Relaxed structures from a DFT study of interstitial H in amorphous In-Ga oxide (In:Ga = 2:1)

They can include metastable forms and reference structures, such as a clean host or a free molecule. Learned potentials proposed many of the starting structures, and made any amorphous part.

A periodic cell (Ga24HIn48O108, charge +1), relaxed in r2SCAN:
181
Lattice="13.2038 0 0 0 13.2038 0 0 0 13.2038" pbc="T T T"
O 12.026 0.305 0.048
In 2.313 1.492 0.067
In 4.043 5.512 0.076
O 0.132 5.631 0.171
O 8.288 7.445 0.189
In 7.202 9.119 0.178
In 7.59 5.438 0.346
In 5.399 2.455 0.36
O 8.808 0.644 0.516
O 10.091 5.598 0.617
Ga 4.643 10.87 0.578
O 5.715 4.414 0.812
O 2.863 10.368 0.762
Ga 12.203 1.952 0.934
In 10.238 7.639 0.87
In 12.423 10.172 0.951
O 8.311 3.564 1.104
In 10.379 12.568 1.132
O 12.157 8.17 1.234
Ga 1.854 11.873 1.204
O 3.438 2.772 1.287
Ga 2.842 8.611 1.325
O 6.124 0.913 1.583
O 2.613 0.169 2.036
In 0.059 6.552 1.975
O 6.622 6.496 2.072
In 10.037 4.186 2.205
O 3.744 5.388 2.164
O 7.321 9.321 2.328
O 0.597 11.13 2.286
O 11.062 10.908 2.405
O 5.07 11.179 2.358
O 11.699 0.537 2.494
O 11.854 3.016 2.502
O 1.456 8.1 2.538
In 7.997 1.07 2.633
Ga 2.76 3.767 2.716
O 4.093 8.391 2.681
O 8.789 12.364 2.667
Ga 5.565 5.158 2.764
O 11.677 5.608 2.924
O 9.63 8.155 2.893
In 4.737 13.129 2.875
Ga 7.911 7.385 3.035
In 9.102 10.345 2.995
O 1.433 5.273 3.223
O 1.375 2.588 3.257
O 9.389 2.366 3.47
O 8.844 5.645 3.483
In 2.994 6.838 3.64
Ga 2.013 0.956 3.714
O 6.643 3.964 3.662
In 5.586 9.547 3.675
In 12.399 12.102 3.667
Ga 11.042 1.635 3.883
In 13.068 3.996 3.991
O 6.331 0.605 4.196
O 3.872 3.268 4.181
In 0.818 9.252 4.239
O 4.704 5.895 4.474
In 10.635 6.524 4.52
O 3.527 0.268 4.558
O 7.034 7.99 4.613
O 0.794 0.036 4.76
In 5.758 2.506 4.843
Ga 8.033 4.569 4.904
O 12.576 10.511 4.94
O 12.386 7.928 4.952
O 9.681 10.376 5.003
O 6.674 10.901 5.011
O 11.19 0.025 5.057
O 2.354 10.347 5.17
O 12.03 2.532 5.251
O 2.043 7.658 5.389
O 12.191 5.261 5.46
O 4.801 8.594 5.614
Ga 11.233 9.322 5.606
Ga 6.834 12.642 5.611
Ga 5.694 6.936 5.685
O 9.589 5.04 5.847
O 8.421 0.298 5.945
O 7.556 2.981 5.892
In 3.588 4.429 5.906
In 7.957 9.422 5.947
O 9.829 7.921 6.019
O 1.573 4.564 6.133
In 2.366 12.295 6.066
O 7.067 5.736 6.17
In 0.431 6.484 6.23
Ga 3.168 9.085 6.263
In 9.969 12.129 6.383
In 12.652 0.77 6.474
O 4.91 2.917 6.794
In 11.13 3.928 6.814
Ga 8.37 1.824 7.139
O 4.601 5.894 7.084
O 11.204 10.22 7.243
O 3.826 11.111 7.234
H 4.656 11.633 7.154
O 5.836 13.022 7.182
O 2.953 0.711 7.372
In 8.893 6.524 7.438
O 8.449 11.006 7.357
O 10.144 2.234 7.54
O 0.721 12.358 7.469
Ga 4.645 1.217 7.655
O 0.505 1.998 7.79
Ga 1.106 3.733 7.809
In 6.245 4.461 7.795
O 7.714 8.381 7.784
O 11.278 12.945 7.903
O 12.758 4.635 8.037
O 0.168 7.337 8.055
O 2.873 8.87 8.087
O 10.207 5.084 8.388
O 7.503 3.003 8.538
In 9.683 9.563 8.542
In 12.499 11.273 8.624
O 8.278 0.508 8.675
O 2.633 4.265 8.701
O 7.52 5.746 8.94
In 7.179 11.864 8.852
In 1.529 0.502 8.983
In 3.77 6.154 8.96
Ga 3.817 10.383 9.022
Ga 1.356 8.252 9.1
O 5.69 10.308 9.056
O 10.156 7.638 9.16
In 10.322 1.083 9.333
In 11.894 6.066 9.317
Ga 6.783 8.792 9.393
O 4.883 1.634 9.464
O 0.595 9.829 9.648
O 5.28 7.576 9.686
O 5.137 4.723 9.761
O 3.011 12.237 9.827
In 8.899 4.388 9.877
O 8.213 10.261 9.943
O 11.082 10.356 9.977
In 7.081 1.666 10.076
O 2.434 7.126 10.209
In 3.576 3.251 10.363
O 0.105 12.434 10.357
O 12.049 1.627 10.535
O 1.789 2.004 10.475
O 9.156 2.458 10.62
Ga 6.434 6.106 10.604
O 6.51 12.836 10.645
O 12.965 7.209 10.738
O 3.289 9.871 10.744
O 7.613 7.752 10.775
O 12.993 4.466 10.928
Ga 9.422 7.379 10.904
O 10.191 12.884 10.933
O 10.313 5.711 10.992
In 4.44 13.195 10.982
Ga 0.192 2.686 11.157
In 12.259 9.088 11.163
In 1.618 11.129 11.216
In 9.574 10.901 11.448
O 7.581 4.88 11.523
In 4.148 8.174 11.516
Ga 11.958 13.183 11.465
In 1.247 5.985 11.654
O 2.856 4.63 11.842
O 4.027 1.801 12.034
O 10.343 8.552 12.017
O 6.892 1.814 12.184
O 5.408 6.589 12.155
In 11.567 4.895 12.506
O 0.437 9.928 12.478
In 8.971 2.458 12.687
O 1.896 12.66 12.746
In 7.068 12.898 12.847
O 8.002 11.005 12.912
O 11.006 11.102 12.92
O 4.983 12.412 12.9
O 5.242 9.366 12.966
O 0.499 2.443 13.052
O 2.835 7.392 13.134
O 10.953 3.003 13.178

A periodic cell (Ga24HIn48O108, charge +1), relaxed in HSE06:
181
Lattice="13.2038 0 0 0 13.2038 0 0 0 13.2038" pbc="T T T"
O 11.957 0.32 0.029
In 2.292 1.499 0.072
In 4.057 5.54 0.076
O 0.114 5.711 0.134
O 8.291 7.48 0.198
In 7.208 9.151 0.222
In 7.569 5.476 0.319
In 5.374 2.453 0.371
O 8.774 0.647 0.515
O 10.137 5.633 0.627
Ga 4.654 10.903 0.595
O 5.709 4.414 0.798
O 2.879 10.392 0.782
Ga 12.166 1.957 0.908
In 10.25 7.662 0.857
In 12.419 10.191 0.934
O 8.326 3.637 1.058
In 10.355 12.571 1.134
Ga 1.85 11.886 1.219
O 3.41 2.765 1.293
O 12.156 8.203 1.267
Ga 2.861 8.64 1.347
O 6.085 0.965 1.647
In 0.054 6.566 1.963
O 2.612 0.167 2.065
O 6.643 6.49 2.077
In 10.024 4.203 2.188
O 3.758 5.377 2.158
O 7.325 9.342 2.349
O 0.581 11.134 2.272
O 11.059 10.923 2.397
O 5.071 11.194 2.379
O 11.692 0.529 2.488
O 11.823 3.018 2.476
O 1.466 8.097 2.538
In 7.967 1.014 2.644
O 8.769 12.33 2.64
Ga 2.758 3.751 2.729
O 4.094 8.408 2.712
Ga 5.576 5.154 2.754
O 11.703 5.606 2.934
O 9.625 8.162 2.869
In 4.717 13.133 2.909
Ga 7.927 7.379 3.044
In 9.129 10.332 3.006
O 1.431 5.253 3.193
O 1.38 2.579 3.311
O 9.368 2.323 3.413
O 8.87 5.642 3.494
In 3 6.814 3.602
Ga 1.994 0.93 3.74
O 6.648 3.982 3.674
In 5.6 9.555 3.686
In 12.388 12.096 3.662
Ga 11.016 1.618 3.868
In 13.046 3.979 3.957
O 6.305 0.593 4.237
O 3.894 3.267 4.181
In 0.811 9.232 4.237
O 4.699 5.896 4.467
In 10.663 6.497 4.533
O 3.492 0.215 4.58
O 7.047 7.991 4.618
O 0.773 0.006 4.772
In 5.783 2.516 4.843
Ga 8.042 4.574 4.913
O 12.555 10.478 4.893
O 12.405 7.908 4.967
O 9.673 10.362 5.014
O 6.662 10.889 5.044
O 11.18 0.01 5.052
O 11.999 2.519 5.229
O 2.315 10.309 5.245
O 2.046 7.616 5.342
O 12.216 5.223 5.46
O 4.809 8.581 5.622
Ga 11.236 9.304 5.61
Ga 6.808 12.63 5.648
Ga 5.701 6.923 5.67
O 9.606 5.036 5.849
O 7.581 2.97 5.871
In 3.608 4.426 5.895
O 8.401 0.28 5.973
O 9.859 7.898 6
In 7.959 9.426 5.953
In 2.351 12.268 6.107
O 1.613 4.589 6.167
O 7.073 5.728 6.17
In 0.447 6.463 6.202
Ga 3.141 8.983 6.233
In 9.964 12.129 6.382
In 12.648 0.767 6.462
O 4.923 2.912 6.786
In 11.131 3.915 6.817
Ga 8.364 1.825 7.142
O 4.615 5.877 7.082
O 11.22 10.219 7.239
O 5.822 13.003 7.219
H 4.588 11.637 7.287
O 2.97 0.682 7.386
In 8.908 6.513 7.425
O 8.466 10.999 7.367
O 3.776 11.094 7.351
O 0.705 12.382 7.479
O 10.129 2.244 7.555
Ga 4.646 1.221 7.673
O 0.536 2 7.742
Ga 1.116 3.744 7.818
In 6.236 4.469 7.808
O 7.772 8.368 7.771
O 11.265 12.951 7.889
O 0.182 7.287 8.024
O 12.738 4.586 8.06
O 2.909 8.684 8.059
O 10.201 5.085 8.384
O 7.483 2.999 8.527
In 9.714 9.562 8.536
In 12.502 11.289 8.622
O 8.267 0.512 8.688
O 2.619 4.31 8.732
O 7.526 5.74 8.926
In 3.778 6.191 8.945
In 7.192 11.857 8.854
In 1.53 0.537 8.986
Ga 3.913 10.101 8.954
O 5.759 10.245 8.998
O 10.193 7.642 9.146
Ga 1.304 8.187 9.148
In 10.305 1.084 9.328
In 11.898 6.058 9.296
Ga 6.852 8.763 9.385
O 4.883 1.677 9.473
O 0.625 9.832 9.61
O 5.292 7.606 9.695
O 5.13 4.758 9.76
In 8.899 4.392 9.871
O 8.246 10.258 9.934
O 11.098 10.352 9.974
O 2.903 12.41 9.975
In 7.069 1.673 10.07
O 2.467 7.127 10.241
O 1.758 2.08 10.443
In 3.559 3.286 10.371
O 0.059 12.434 10.353
O 12.027 1.646 10.523
O 9.125 2.468 10.624
Ga 6.437 6.111 10.595
O 13.043 7.254 10.641
O 6.485 12.84 10.621
O 7.656 7.726 10.749
O 3.33 9.892 10.686
O 12.986 4.489 10.943
Ga 9.463 7.373 10.882
O 10.181 12.881 10.914
In 4.433 0.037 10.998
O 10.339 5.705 10.973
Ga 0.169 2.704 11.15
In 12.285 9.1 11.143
In 1.625 11.175 11.181
Ga 11.94 0 11.447
In 9.587 10.907 11.434
O 7.591 4.903 11.511
In 4.166 8.199 11.541
In 1.251 5.973 11.633
O 2.864 4.653 11.867
O 4.002 1.836 12.044
O 10.402 8.513 12.003
O 6.866 1.805 12.183
O 5.424 6.606 12.155
O 0.426 9.982 12.446
In 11.562 4.904 12.508
In 8.946 2.465 12.691
O 1.853 12.683 12.781
In 7.075 12.896 12.798
O 7.989 11.007 12.866
O 10.953 11.082 12.949
O 5.007 12.438 12.91
O 0.475 2.433 13.043
O 5.259 9.402 12.977
O 10.933 3.018 13.149
O 2.886 7.431 13.157

A periodic cell (Ga24HIn48O108, charge -1), relaxed in r2SCAN:
181
Lattice="13.2038 0 0 0 13.2038 0 0 0 13.2038" pbc="T T T"
O 12.05 0.397 0.04
O 11.006 3.036 0
In 4.07 5.514 0.003
O 0.076 5.703 0.14
In 7.22 9.093 0.146
In 2.398 1.508 0.186
In 7.677 5.43 0.253
In 5.47 2.458 0.44
O 8.878 0.635 0.508
O 10.079 5.61 0.604
Ga 4.69 10.857 0.568
O 5.766 4.447 0.739
O 2.897 10.38 0.689
In 10.245 7.651 0.862
In 12.455 10.161 0.867
Ga 12.28 2.005 0.955
O 8.359 3.563 1.069
In 10.461 12.608 1.119
Ga 1.909 11.876 1.198
O 12.148 8.185 1.253
Ga 2.838 8.622 1.278
O 3.529 2.755 1.43
O 6.204 0.862 1.586
O 6.756 6.533 1.882
In 0.05 6.547 1.979
O 2.659 0.106 2.099
O 3.763 5.417 2.063
In 10.059 4.196 2.21
O 0.613 11.108 2.203
O 7.326 9.331 2.268
O 11.072 10.908 2.292
O 5.133 11.176 2.334
O 1.455 8.093 2.437
O 11.802 0.548 2.499
O 11.892 3.038 2.528
O 4.086 8.473 2.628
In 8.019 1.074 2.712
Ga 5.644 5.236 2.661
O 8.876 12.4 2.675
Ga 2.767 3.854 2.769
O 9.617 8.176 2.841
O 11.649 5.616 2.933
In 9.103 10.369 2.947
Ga 7.897 7.419 3.028
In 4.822 13.079 3
O 1.377 2.638 3.24
O 1.403 5.296 3.16
O 9.447 2.372 3.484
O 8.791 5.668 3.459
O 6.602 3.91 3.579
In 3.094 6.808 3.581
In 12.509 12.093 3.612
Ga 2.117 1.051 3.709
In 5.545 9.568 3.724
Ga 11.116 1.646 3.876
In 13.11 4.023 4.069
O 5.019 6.243 4.129
O 6.448 0.654 4.223
O 3.865 1.233 4.228
In 0.815 9.15 4.168
O 3.798 3.875 4.331
In 10.589 6.492 4.532
O 7.072 8.096 4.586
O 1.02 13.192 4.737
In 5.493 2.552 4.753
O 12.591 10.479 4.837
Ga 7.967 4.52 4.85
O 12.337 7.915 4.897
H 3.986 12.076 4.88
O 9.716 10.392 4.955
O 6.741 10.95 4.971
O 11.307 13.201 5.022
O 1.989 7.499 5.197
O 2.297 10.12 5.169
O 12.084 2.51 5.27
O 12.129 5.287 5.514
Ga 11.241 9.331 5.546
Ga 5.719 6.959 5.63
Ga 6.876 12.683 5.625
O 4.787 8.587 5.676
O 9.551 4.932 5.751
O 8.498 0.325 5.941
O 7.38 3.008 5.928
In 7.984 9.49 5.924
O 9.807 7.918 6.001
O 1.303 4.472 6.131
O 7.118 5.792 6.11
In 2.559 12.022 6.117
In 0.424 6.536 6.186
In 3.326 4.27 6.284
In 12.806 0.695 6.403
Ga 3.113 8.957 6.397
In 10.043 12.16 6.359
O 4.832 2.844 6.827
In 11.067 3.912 6.788
O 4.635 5.8 6.916
Ga 8.322 1.839 7.127
O 11.241 10.214 7.191
O 6.009 13.105 7.246
O 8.523 11.047 7.345
O 3.076 0.503 7.384
In 8.797 6.569 7.382
O 0.79 12.314 7.428
O 10.089 2.26 7.543
O 3.282 10.517 7.505
Ga 4.713 1.158 7.692
O 0.607 1.914 7.738
In 6.233 4.428 7.673
O 2.553 7.829 7.789
O 7.7 8.454 7.751
Ga 0.93 3.702 7.864
O 11.36 12.962 7.873
O 13.07 7.255 8.006
O 12.543 4.406 8.252
O 10.079 5.153 8.306
O 2.603 4.258 8.496
In 9.716 9.583 8.519
O 7.479 3.03 8.563
In 12.577 11.24 8.564
O 8.342 0.559 8.696
In 3.748 6.35 8.764
In 7.256 11.94 8.84
O 7.425 5.768 8.862
In 1.599 0.465 8.953
Ga 1.187 8.015 9.104
O 5.755 10.449 9.09
O 10.098 7.683 9.227
Ga 3.928 10.677 9.158
In 10.401 1.113 9.309
In 11.745 6.098 9.267
Ga 6.774 8.872 9.354
O 4.906 1.677 9.498
O 5.034 4.824 9.642
O 5.244 7.689 9.591
O 0.64 9.733 9.552
In 8.839 4.426 9.824
O 8.264 10.307 9.929
O 11.131 10.396 9.921
O 3.125 12.316 9.906
In 7.146 1.691 10.111
In 3.582 3.328 10.293
O 2.431 7.067 10.28
O 0.168 12.379 10.348
O 1.838 2.042 10.387
O 12.132 1.561 10.546
Ga 6.375 6.149 10.492
O 9.223 2.521 10.613
O 12.999 7.196 10.628
O 7.558 7.791 10.688
O 3.294 9.887 10.702
O 6.576 12.879 10.676
O 10.201 12.916 10.901
O 13.032 4.42 10.983
O 10.28 5.746 10.983
Ga 9.355 7.441 10.998
In 4.521 0.115 11.061
In 12.292 9.087 11.074
Ga 0.252 2.644 11.185
In 1.653 11.112 11.23
O 7.527 4.919 11.432
In 9.628 10.923 11.429
In 4.106 8.172 11.461
Ga 11.977 13.093 11.486
In 1.251 5.957 11.663
O 2.835 4.561 11.861
O 10.41 8.639 12.004
O 4.056 1.877 12.103
O 5.381 6.607 12.052
O 6.944 1.835 12.213
O 0.493 9.841 12.423
In 11.556 4.906 12.464
In 9.051 2.427 12.68
O 11.213 11.258 12.753
O 1.925 12.693 12.752
O 5.279 9.385 12.882
O 8.096 10.992 12.936
O 5.041 12.41 12.907
In 7.126 12.897 12.896
O 0.593 2.452 13.082
O 2.853 7.397 13.1
O 8.39 7.462 13.102

A periodic cell (Ga24HIn48O108, charge -1), relaxed in HSE06:
181
Lattice="13.2038 0 0 0 13.2038 0 0 0 13.2038" pbc="T T T"
O 12.029 0.359 0.009
In 4.07 5.533 0.014
O 0.08 5.731 0.116
In 2.396 1.508 0.196
In 7.651 5.467 0.246
In 7.228 9.138 0.187
In 5.456 2.474 0.429
O 8.87 0.647 0.492
O 10.125 5.629 0.59
Ga 4.686 10.873 0.578
O 5.757 4.454 0.738
O 2.899 10.387 0.715
In 10.247 7.659 0.833
Ga 12.25 1.98 0.92
In 12.43 10.163 0.888
O 8.381 3.627 1.034
In 10.436 12.594 1.115
Ga 1.901 11.886 1.185
O 12.142 8.189 1.254
Ga 2.842 8.635 1.312
O 3.518 2.76 1.426
O 6.204 0.901 1.588
O 6.757 6.523 1.915
In 0.047 6.549 1.962
O 2.65 0.114 2.089
O 3.766 5.418 2.072
In 10.056 4.222 2.196
O 0.586 11.149 2.166
O 7.32 9.364 2.296
O 11.073 10.926 2.332
O 5.109 11.196 2.352
O 11.785 0.54 2.473
O 11.869 3.034 2.487
O 1.447 8.093 2.458
O 8.836 12.366 2.628
In 8.014 1.037 2.718
Ga 5.636 5.239 2.68
O 4.072 8.487 2.674
Ga 2.766 3.847 2.78
O 9.608 8.188 2.806
O 11.663 5.614 2.939
Ga 7.91 7.42 3.034
In 9.125 10.357 2.962
In 4.827 13.111 2.962
O 1.392 5.279 3.134
O 1.381 2.63 3.258
O 9.438 2.344 3.439
O 8.812 5.668 3.469
O 6.593 3.921 3.6
In 3.086 6.801 3.585
In 12.504 12.083 3.607
Ga 2.117 1.038 3.714
In 5.556 9.577 3.729
Ga 11.106 1.636 3.847
In 13.091 4.006 4.027
O 4.995 6.233 4.15
O 6.442 0.644 4.222
O 3.873 1.226 4.205
In 0.812 9.098 4.225
O 3.797 3.859 4.341
In 10.604 6.463 4.55
O 7.075 8.098 4.589
O 1.002 13.191 4.732
In 5.494 2.549 4.756
O 12.573 10.439 4.795
Ga 7.965 4.523 4.861
O 12.33 7.888 4.939
H 3.932 12.088 4.92
O 9.698 10.381 4.972
O 6.715 10.945 5.008
O 11.304 13.186 5.011
O 12.067 2.496 5.239
O 1.98 7.452 5.201
O 2.25 10.087 5.25
O 12.144 5.245 5.501
Ga 5.721 6.957 5.63
Ga 11.232 9.317 5.552
Ga 6.859 12.684 5.637
O 4.799 8.585 5.692
O 9.558 4.919 5.752
O 7.382 3.001 5.924
In 7.971 9.493 5.935
O 8.487 0.313 5.953
O 9.804 7.898 5.986
O 1.33 4.469 6.144
O 7.121 5.792 6.118
In 2.555 12.007 6.15
In 0.426 6.491 6.183
In 3.343 4.282 6.288
In 12.806 0.687 6.383
Ga 3.146 8.969 6.44
In 10.038 12.159 6.356
O 4.835 2.845 6.823
In 11.067 3.898 6.784
O 4.645 5.795 6.936
Ga 8.314 1.838 7.126
O 11.247 10.211 7.191
O 6.01 13.12 7.258
O 3.083 0.497 7.409
In 8.805 6.568 7.382
O 8.531 11.048 7.353
O 0.786 12.314 7.434
O 10.078 2.263 7.546
O 3.321 10.527 7.534
Ga 4.711 1.169 7.706
O 0.611 1.902 7.711
In 6.233 4.434 7.685
O 2.584 7.837 7.812
O 7.714 8.457 7.753
Ga 0.94 3.688 7.855
O 11.357 12.959 7.856
O 13.111 7.212 8.002
O 12.546 4.387 8.237
O 10.083 5.149 8.299
O 2.605 4.253 8.501
In 9.728 9.591 8.517
O 7.467 3.026 8.56
In 12.576 11.24 8.565
O 8.337 0.56 8.704
In 3.768 6.363 8.782
In 7.262 11.942 8.845
In 1.602 0.471 8.942
O 7.437 5.758 8.857
Ga 1.196 8.01 9.106
O 5.776 10.451 9.12
In 11.763 6.083 9.245
O 10.119 7.681 9.178
Ga 3.949 10.687 9.191
In 10.388 1.11 9.292
Ga 6.795 8.871 9.36
O 4.901 1.697 9.509
O 0.638 9.728 9.547
O 5.037 4.836 9.645
O 5.263 7.697 9.615
In 8.844 4.421 9.817
O 8.287 10.312 9.921
O 11.144 10.383 9.927
O 3.138 12.321 9.928
In 7.14 1.698 10.108
In 3.576 3.344 10.287
O 2.443 7.071 10.291
O 0.181 12.395 10.333
O 1.837 2.055 10.361
O 12.135 1.593 10.506
Ga 6.388 6.158 10.496
O 9.203 2.519 10.614
O 13.011 7.195 10.606
O 7.596 7.776 10.672
O 3.295 9.892 10.723
O 6.564 12.899 10.666
Ga 9.39 7.423 10.935
O 10.249 12.899 10.867
O 13.048 4.424 10.984
O 10.304 5.73 10.951
In 4.52 0.132 11.072
In 12.3 9.074 11.071
Ga 0.263 2.653 11.171
In 1.65 11.121 11.225
O 7.55 4.946 11.431
In 9.63 10.932 11.417
Ga 12.002 13.155 11.439
In 4.119 8.185 11.486
In 1.255 5.95 11.644
O 2.852 4.581 11.861
O 10.428 8.576 11.975
O 4.042 1.879 12.112
O 5.38 6.609 12.053
O 6.931 1.846 12.208
O 0.442 9.905 12.412
In 11.566 4.907 12.453
In 9.036 2.447 12.681
O 1.944 12.697 12.742
O 11.087 11.178 12.845
O 5.288 9.396 12.912
O 8.058 11.012 12.884
O 5.054 12.417 12.91
In 7.124 12.915 12.879
O 0.583 2.41 13.063
O 11.011 3.024 13.145
O 2.884 7.422 13.128
O 8.361 7.494 13.162

A periodic cell (Ga24HIn48O108, charge +1), relaxed in r2SCAN:
181
Lattice="13.2038 0 0 0 13.2038 0 0 0 13.2038" pbc="T T T"
O 11.995 0.425 0.033
In 2.346 1.504 0.067
In 4.067 5.526 0.057
O 8.316 7.454 0.079
In 7.19 9.107 0.141
O 0.105 5.674 0.171
In 7.612 5.444 0.311
In 5.436 2.454 0.384
O 8.835 0.653 0.512
Ga 4.668 10.885 0.577
O 10.078 5.627 0.651
O 2.878 10.384 0.711
O 5.739 4.42 0.796
In 10.219 7.675 0.875
In 12.455 10.168 0.858
Ga 12.22 2.019 0.952
O 8.342 3.574 1.091
In 10.416 12.61 1.108
O 12.136 8.19 1.235
Ga 1.885 11.885 1.202
O 3.479 2.707 1.343
Ga 2.849 8.624 1.276
O 6.141 0.907 1.607
O 6.655 6.497 2.03
In 0.044 6.564 1.983
O 2.635 0.144 2.08
O 3.757 5.356 2.137
In 10.024 4.218 2.242
O 0.584 11.128 2.223
O 7.283 9.334 2.288
O 11.033 10.9 2.257
O 1.455 8.103 2.449
O 5.05 11.186 2.366
O 11.731 0.547 2.496
O 11.842 3.038 2.51
O 4.113 8.386 2.615
In 7.999 1.078 2.651
Ga 2.756 3.74 2.716
Ga 5.59 5.161 2.734
O 8.834 12.398 2.672
O 9.6 8.195 2.864
In 9.066 10.368 2.944
In 4.736 13.13 2.92
O 11.685 5.607 2.956
Ga 7.901 7.404 3.033
O 1.438 5.236 3.178
O 1.38 2.551 3.307
O 9.394 2.375 3.48
O 8.844 5.678 3.49
O 6.663 3.963 3.648
In 3.016 6.832 3.567
In 12.393 12.085 3.616
In 5.539 9.55 3.694
Ga 2.022 0.918 3.771
Ga 11.048 1.638 3.879
In 13.083 4.007 4.018
O 6.329 0.614 4.218
O 3.87 3.26 4.189
In 0.839 9.247 4.156
O 4.732 5.901 4.418
O 3.52 0.228 4.645
In 10.647 6.509 4.556
O 7.016 8.02 4.588
In 5.762 2.521 4.843
O 0.812 13.157 4.785
Ga 8.038 4.58 4.906
O 12.348 7.937 4.892
O 9.689 10.39 4.946
O 12.592 10.502 4.88
O 11.212 0.014 5.027
O 2.424 10.275 5.042
O 6.678 10.921 4.99
O 12.044 2.525 5.244
O 1.977 7.646 5.205
O 12.227 5.27 5.515
Ga 11.221 9.328 5.538
O 4.761 8.559 5.606
Ga 6.854 12.649 5.628
Ga 5.697 6.933 5.658
O 9.616 5.01 5.819
O 8.455 0.317 5.92
O 7.537 3.001 5.917
In 3.574 4.452 5.875
In 7.958 9.445 5.916
O 9.8 7.935 6.004
O 1.564 4.618 6.14
O 7.117 5.773 6.15
In 2.374 12.106 6.097
In 0.466 6.57 6.195
In 12.701 0.754 6.415
Ga 3.13 9.029 6.353
In 9.998 12.145 6.362
O 4.868 2.898 6.786
In 11.131 3.92 6.816
O 4.679 5.826 7.02
Ga 8.384 1.827 7.138
O 11.206 10.22 7.18
O 5.977 13.118 7.228
O 8.476 11.032 7.323
In 8.866 6.554 7.428
O 3.281 10.625 7.421
O 10.159 2.228 7.537
O 0.754 12.414 7.541
O 3.154 0.414 7.569
O 0.706 1.98 7.626
Ga 4.794 1.263 7.687
Ga 1.107 3.776 7.803
In 6.235 4.485 7.798
O 2.644 7.932 7.815
O 7.697 8.427 7.763
O 11.343 12.944 7.886
O 13.128 7.261 8.032
O 12.68 4.431 8.178
O 10.156 5.101 8.364
H 3.213 13.012 8.357
O 7.503 3.031 8.549
In 9.681 9.57 8.499
In 12.548 11.182 8.543
O 8.337 0.546 8.68
O 2.614 4.325 8.697
In 3.708 6.304 8.811
In 7.231 11.922 8.827
O 7.497 5.786 8.929
O 5.737 10.412 9.045
Ga 1.243 8.052 9.088
Ga 3.913 10.638 9.11
In 1.05 0.621 9.199
O 10.109 7.663 9.174
In 10.383 1.085 9.326
In 11.834 6.032 9.297
Ga 6.77 8.844 9.371
O 4.933 1.707 9.49
O 0.64 9.739 9.55
O 5.262 7.651 9.646
O 5.083 4.828 9.721
O 3.119 12.315 9.828
In 8.874 4.425 9.876
O 8.238 10.3 9.917
O 11.107 10.361 9.914
In 7.15 1.694 10.098
In 3.577 3.337 10.345
O 2.423 7.099 10.304
O 12.289 1.444 10.407
O 0.099 12.272 10.41
O 1.79 2.052 10.537
O 9.238 2.498 10.614
Ga 6.391 6.142 10.562
O 12.974 7.182 10.68
O 3.302 9.873 10.671
O 6.562 12.871 10.652
O 7.576 7.808 10.76
Ga 9.382 7.44 10.927
O 10.162 12.908 10.911
In 4.506 0.089 11.016
O 12.957 4.455 10.979
O 10.278 5.767 11.005
In 12.277 9.07 11.077
In 1.664 11.064 11.218
Ga 0.167 2.701 11.258
In 9.608 10.883 11.42
O 7.543 4.896 11.491
In 4.119 8.162 11.475
Ga 11.921 12.979 11.537
In 1.252 5.966 11.678
O 2.831 4.575 11.916
O 4.055 1.859 12.048
O 10.351 8.646 12.004
O 5.415 6.617 12.138
O 6.937 1.827 12.199
O 0.489 9.817 12.423
In 11.538 4.964 12.511
In 9.022 2.463 12.686
O 11.238 11.284 12.707
O 1.902 12.667 12.734
In 7.123 12.889 12.838
O 5.249 9.411 12.894
O 8.1 10.994 12.943
O 5.033 12.431 12.904
O 0.541 2.48 13.117
O 11.005 3.037 13.112
O 2.855 7.389 13.118
